Relaxed structures from a DFT study of cyclo[CH2CH2CHCHCH] adsorbed on Ni-terminated δ-Ni2Si(100) (axes b < a < c)

They can include metastable forms and reference structures, such as a clean host or a free molecule. Learned potentials proposed many of the starting structures, and made any amorphous part.

A slab (C5H7Ni48Si24), relaxed in rev-vdW-DF2 with the first 32 atoms held:
84
Lattice="10.2355 0 0 -0.551 10.2207 0 0 0 22.5" pbc="T T F"
Ni 0.311 1.679 6
Ni 7.85 4.234 6
Ni 5.154 6.789 6
Ni 2.457 9.344 6
Ni 4.737 0.949 6.646
Ni 2.041 3.504 6.646
Ni 9.58 6.059 6.646
Ni 6.883 8.614 6.646
Si 9.008 0.055 6.872
Si 6.311 2.61 6.872
Si 3.615 5.165 6.872
Si 0.918 7.72 6.872
Si 2.542 1.332 7.232
Si -0.155 3.887 7.232
Si 7.384 6.443 7.232
Si 4.687 8.998 7.232
Ni 8.507 2.226 7.459
Ni 5.81 4.782 7.459
Ni 3.114 7.337 7.459
Ni 0.417 9.892 7.459
Ni 6.777 0.401 8.104
Ni 4.081 2.956 8.104
Ni 1.384 5.511 8.104
Ni 8.923 8.067 8.104
Ni 0.762 2.154 8.508
Ni 8.3 4.709 8.508
Ni 5.604 7.264 8.508
Ni 2.907 9.819 8.508
Ni 9.268 0.329 9.154
Ni 6.571 2.884 9.154
Ni 3.874 5.439 9.154
Ni 1.178 7.994 9.154
Si 4.986 1.217 9.247
Si 9.842 6.334 9.347
Si 2.293 3.781 9.36
Si 7.152 8.881 9.356
Si 8.737 2.458 9.784
Si 6.036 5.028 9.777
Si 3.337 7.572 9.797
Si 0.637 10.13 9.796
Ni 2.77 1.58 9.915
Ni 0.078 4.136 9.929
Ni 7.625 6.688 9.931
Ni 4.925 9.241 9.889
Ni 4.457 3.423 10.55
Ni 1.805 5.947 10.54
Ni 9.34 8.504 10.543
Ni 7.214 0.796 10.589
Ni 0.363 1.741 11.033
Ni 7.9 4.284 11.04
Ni 5.212 6.847 11.028
Ni 2.471 9.367 11.08
Ni 4.719 0.928 11.438
Ni 2.054 3.459 11.606
Ni 9.577 6.049 11.577
Ni 6.847 8.615 11.6
Si 6.294 2.591 11.934
Si 2.542 1.291 12.241
Ni 8.51 2.202 12.219
Ni 5.783 4.781 12.205
Ni 3.113 7.276 12.227
Si 4.657 8.995 12.194
Ni 0.347 9.885 12.231
Si -0.151 3.882 12.257
Si 3.546 5.042 12.329
Si 7.382 6.439 12.26
Si 0.877 7.671 12.283
Si 8.328 10.197 12.358
Ni 1.354 5.479 12.907
Ni 8.9 8.027 12.903
Ni 6.632 0.494 13.005
Ni 4.181 2.797 12.963
H 6.138 4.031 14.73
C 5.414 0.857 14.786
C 4.859 2.215 14.772
H 8.066 2.631 14.795
H 4.219 10.197 14.827
C 6.795 0.848 15.039
H 3.872 2.304 15.254
C 5.97 3.125 15.335
C 7.25 2.248 15.431
H 6.766 10.18 15.4
H 5.665 3.479 16.334
H 7.645 2.233 16.461

A slab (C5H7Ni48Si24), relaxed in rev-vdW-DF2 with the first 32 atoms held:
84
Lattice="10.2355 0 0 -0.551 10.2207 0 0 0 22.5" pbc="T T F"
Ni 0.311 1.679 6
Ni 7.85 4.234 6
Ni 5.154 6.789 6
Ni 2.457 9.344 6
Ni 4.737 0.949 6.646
Ni 2.041 3.504 6.646
Ni 9.58 6.059 6.646
Ni 6.883 8.614 6.646
Si 9.008 0.055 6.872
Si 6.311 2.61 6.872
Si 3.615 5.165 6.872
Si 0.918 7.72 6.872
Si 2.542 1.332 7.232
Si -0.155 3.887 7.232
Si 7.384 6.443 7.232
Si 4.687 8.998 7.232
Ni 8.507 2.226 7.459
Ni 5.81 4.782 7.459
Ni 3.114 7.337 7.459
Ni 0.417 9.892 7.459
Ni 6.777 0.401 8.104
Ni 4.081 2.956 8.104
Ni 1.384 5.511 8.104
Ni 8.923 8.067 8.104
Ni 0.762 2.154 8.508
Ni 8.3 4.709 8.508
Ni 5.604 7.264 8.508
Ni 2.907 9.819 8.508
Ni 9.268 0.329 9.154
Ni 6.571 2.884 9.154
Ni 3.874 5.439 9.154
Ni 1.178 7.994 9.154
Si 4.991 1.226 9.345
Si 2.306 3.772 9.343
Si 9.844 6.328 9.312
Si 7.135 8.895 9.317
Si 8.734 2.473 9.786
Si 6.034 5.019 9.789
Si 3.35 7.576 9.783
Si 0.638 10.126 9.791
Ni 2.772 1.576 9.931
Ni 0.085 4.131 9.92
Ni 7.621 6.696 9.882
Ni 4.92 9.25 9.93
Ni 7.184 0.864 10.526
Ni 4.504 3.398 10.541
Ni 1.823 5.936 10.533
Ni 9.327 8.501 10.602
Ni 7.888 4.283 11.049
Ni 0.335 1.704 11.054
Ni 5.21 6.838 11.053
Ni 2.482 9.372 11.052
Ni 9.553 6.049 11.536
Ni 6.888 8.599 11.545
Ni 4.707 0.923 11.576
Ni 2.019 3.474 11.575
Si 0.873 7.649 12.1
Si 8.939 0.009 12.15
Ni 8.465 2.216 12.23
Si -0.172 3.874 12.242
Ni 5.784 4.759 12.228
Si 7.375 6.436 12.188
Ni 3.106 7.296 12.218
Ni 0.381 9.855 12.249
Si 2.514 1.306 12.26
Si 6.227 2.542 12.289
Si 3.548 5.077 12.3
Si 4.681 8.977 12.257
Ni 6.745 0.365 12.87
Ni 4.034 2.905 12.908
Ni 1.342 5.479 12.878
Ni 8.893 8.001 13.084
H 0.611 6.144 14.629
H 8.659 5.144 14.666
H 6.762 7.14 14.797
C 7.852 7.196 14.758
C -0.299 8.124 14.985
C 8.553 8.43 14.977
H 0.483 8.868 15.141
H 8.107 9.415 15.109
C 8.715 6.058 15.275
C -0.098 6.667 15.329
H 8.371 5.79 16.291
H 0.369 6.564 16.325

A slab (C5H7Ni48Si24), relaxed in rev-vdW-DF2 with the first 32 atoms held:
84
Lattice="10.2355 0 0 -0.551 10.2207 0 0 0 22.5" pbc="T T F"
Ni 0.311 1.679 6
Ni 7.85 4.234 6
Ni 5.154 6.789 6
Ni 2.457 9.344 6
Ni 4.737 0.949 6.646
Ni 2.041 3.504 6.646
Ni 9.58 6.059 6.646
Ni 6.883 8.614 6.646
Si 9.008 0.055 6.872
Si 6.311 2.61 6.872
Si 3.615 5.165 6.872
Si 0.918 7.72 6.872
Si 2.542 1.332 7.232
Si -0.155 3.887 7.232
Si 7.384 6.443 7.232
Si 4.687 8.998 7.232
Ni 8.507 2.226 7.459
Ni 5.81 4.782 7.459
Ni 3.114 7.337 7.459
Ni 0.417 9.892 7.459
Ni 6.777 0.401 8.104
Ni 4.081 2.956 8.104
Ni 1.384 5.511 8.104
Ni 8.923 8.067 8.104
Ni 0.762 2.154 8.508
Ni 8.3 4.709 8.508
Ni 5.604 7.264 8.508
Ni 2.907 9.819 8.508
Ni 9.268 0.329 9.154
Ni 6.571 2.884 9.154
Ni 3.874 5.439 9.154
Ni 1.178 7.994 9.154
Si 4.997 1.212 9.295
Si 2.291 3.781 9.325
Si 9.83 6.34 9.354
Si 7.15 8.878 9.359
Si 6.05 5.036 9.724
Si 8.745 2.473 9.784
Si 3.35 7.581 9.793
Si 0.648 10.135 9.789
Ni 2.789 1.593 9.906
Ni 0.073 4.141 9.934
Ni 4.926 9.236 9.929
Ni 7.616 6.688 9.955
Ni 7.229 0.804 10.526
Ni 1.775 5.978 10.518
Ni 9.344 8.515 10.541
Ni 4.529 3.459 10.62
Ni 0.383 1.73 11.039
Ni 7.794 4.275 11.067
Ni 5.196 6.718 11.083
Ni 2.497 9.402 11.05
Ni 4.716 0.951 11.512
Ni 2.046 3.476 11.554
Ni 9.542 6.017 11.586
Ni 6.832 8.575 11.597
Si 6.285 2.566 11.99
Si 3.564 5.125 12.074
Si 2.551 1.32 12.247
Ni 8.512 2.188 12.183
Ni 3.077 7.328 12.208
Ni 0.387 9.873 12.224
Si -0.16 3.863 12.268
Si 7.352 6.402 12.285
Si 0.834 7.65 12.279
Si 4.655 8.996 12.262
Si 8.375 10.181 12.298
Ni 5.768 4.718 12.613
Ni 6.721 0.407 12.872
Ni 1.369 5.47 12.857
Ni 8.877 8.015 12.898
Ni 4.084 2.879 13.017
H 6.261 1.339 14.636
C 5.568 4.453 14.635
H 7.522 3.391 14.658
C 4.256 3.835 14.832
H 5.665 5.509 14.922
C 4.379 2.445 15.033
H 3.339 4.412 14.971
C 6.582 3.465 15.225
C 5.83 2.111 15.329
H 3.566 1.822 15.405
H 6.85 3.816 16.239
H 5.926 1.664 16.333

A slab (C5H7Ni48Si24), relaxed in rev-vdW-DF2 with the first 32 atoms held:
84
Lattice="10.2355 0 0 -0.551 10.2207 0 0 0 22.5" pbc="T T F"
Ni 0.311 1.679 6
Ni 7.85 4.234 6
Ni 5.154 6.789 6
Ni 2.457 9.344 6
Ni 4.737 0.949 6.646
Ni 2.041 3.504 6.646
Ni 9.58 6.059 6.646
Ni 6.883 8.614 6.646
Si 9.008 0.055 6.872
Si 6.311 2.61 6.872
Si 3.615 5.165 6.872
Si 0.918 7.72 6.872
Si 2.542 1.332 7.232
Si -0.155 3.887 7.232
Si 7.384 6.443 7.232
Si 4.687 8.998 7.232
Ni 8.507 2.226 7.459
Ni 5.81 4.782 7.459
Ni 3.114 7.337 7.459
Ni 0.417 9.892 7.459
Ni 6.777 0.401 8.104
Ni 4.081 2.956 8.104
Ni 1.384 5.511 8.104
Ni 8.923 8.067 8.104
Ni 0.762 2.154 8.508
Ni 8.3 4.709 8.508
Ni 5.604 7.264 8.508
Ni 2.907 9.819 8.508
Ni 9.268 0.329 9.154
Ni 6.571 2.884 9.154
Ni 3.874 5.439 9.154
Ni 1.178 7.994 9.154
Si 4.986 1.222 9.294
Si 7.146 8.879 9.326
Si 2.29 3.785 9.359
Si 9.846 6.325 9.354
Si 8.749 2.48 9.724
Si 6.044 5.032 9.784
Si 3.344 7.581 9.789
Si 0.648 10.141 9.793
Ni 2.767 1.583 9.929
Ni 7.625 6.684 9.934
Ni 4.935 9.259 9.906
Ni 0.078 4.132 9.955
Ni 4.459 3.429 10.526
Ni 1.809 5.956 10.541
Ni 9.368 8.482 10.518
Ni 7.256 0.876 10.62
Ni 5.201 6.864 11.039
Ni 2.513 9.388 11.05
Ni 0.239 1.717 11.083
Ni 7.895 4.181 11.067
Ni 4.741 0.929 11.511
Ni 2.005 3.451 11.597
Ni 9.54 6.02 11.586
Ni 6.854 8.618 11.555
Si 6.271 2.582 11.989
Si 8.97 0.001 12.075
Ni 5.772 4.785 12.183
Ni 3.096 7.307 12.224
Si 4.674 9.007 12.248
Ni 0.411 9.855 12.208
Si 2.543 1.3 12.263
Si -0.192 3.853 12.285
Si 3.526 5.079 12.296
Si 7.36 6.437 12.268
Si 0.853 7.632 12.28
Ni 8.448 2.179 12.611
Ni 4.091 2.901 12.872
Ni 1.336 5.463 12.898
Ni 8.882 8.049 12.857
Ni 6.699 0.403 13.017
C 8.203 1.958 14.634
H 5.064 2.522 14.63
H 7.062 3.867 14.655
C 7.64 0.622 14.833
H 9.255 2.099 14.92
C 6.246 0.688 15.033
H 7.704 9.951 14.975
C 7.174 2.931 15.223
C 5.853 2.124 15.326
H 5.105 10.071 15.406
H 7.514 3.214 16.236
H 5.4 2.204 16.329

A slab (C5H7Ni48Si24), relaxed in rev-vdW-DF2 with the first 32 atoms held:
84
Lattice="10.2355 0 0 -0.551 10.2207 0 0 0 22.5" pbc="T T F"
Ni 0.311 1.679 6
Ni 7.85 4.234 6
Ni 5.154 6.789 6
Ni 2.457 9.344 6
Ni 4.737 0.949 6.646
Ni 2.041 3.504 6.646
Ni 9.58 6.059 6.646
Ni 6.883 8.614 6.646
Si 9.008 0.055 6.872
Si 6.311 2.61 6.872
Si 3.615 5.165 6.872
Si 0.918 7.72 6.872
Si 2.542 1.332 7.232
Si -0.155 3.887 7.232
Si 7.384 6.443 7.232
Si 4.687 8.998 7.232
Ni 8.507 2.226 7.459
Ni 5.81 4.782 7.459
Ni 3.114 7.337 7.459
Ni 0.417 9.892 7.459
Ni 6.777 0.401 8.104
Ni 4.081 2.956 8.104
Ni 1.384 5.511 8.104
Ni 8.923 8.067 8.104
Ni 0.762 2.154 8.508
Ni 8.3 4.709 8.508
Ni 5.604 7.264 8.508
Ni 2.907 9.819 8.508
Ni 9.268 0.329 9.154
Ni 6.571 2.884 9.154
Ni 3.874 5.439 9.154
Ni 1.178 7.994 9.154
Si 2.294 3.772 9.258
Si 7.144 8.889 9.349
Si 5.006 1.214 9.354
Si 9.832 6.339 9.358
Si 8.729 2.462 9.793
Si 6.039 5.014 9.782
Si 3.338 7.579 9.779
Si 0.641 10.125 9.798
Ni 2.778 1.572 9.892
Ni 0.077 4.137 9.899
Ni 7.615 6.691 9.932
Ni 4.926 9.241 9.936
Ni 7.194 0.839 10.542
Ni 9.338 8.506 10.54
Ni 4.515 3.354 10.585
Ni 1.76 5.978 10.561
Ni 7.906 4.291 11.024
Ni 5.202 6.837 11.041
Ni 2.514 9.395 11.036
Ni 0.326 1.7 11.078
Ni 2.024 3.476 11.45
Ni 4.702 0.946 11.598
Ni 9.585 6.021 11.601
Ni 6.879 8.603 11.581
Si 3.598 5.136 11.95
Si 2.516 1.33 12.2
Ni 8.439 2.213 12.232
Si -0.175 3.851 12.204
Ni 5.822 4.755 12.21
Ni 3.083 7.321 12.213
Ni 0.416 9.829 12.226
Si 8.965 0.001 12.293
Si 6.189 2.532 12.337
Si 7.385 6.437 12.265
Si 0.853 7.592 12.323
Si 4.679 8.983 12.265
Ni 6.75 0.359 12.901
Ni 8.897 8.033 12.908
Ni 3.967 3.005 13.016
Ni 1.452 5.295 12.975
H 0.66 2.627 14.447
C 1.982 4.391 14.704
C 3.434 4.152 14.755
H 4.152 4.973 14.796
H 2.341 1.107 15.138
C 3.74 2.817 15.066
C 1.324 3.084 15.197
H 1.661 5.317 15.222
H 4.728 2.517 15.425
C 2.485 2.115 15.556
H 0.688 3.291 16.073
H 2.567 1.99 16.652
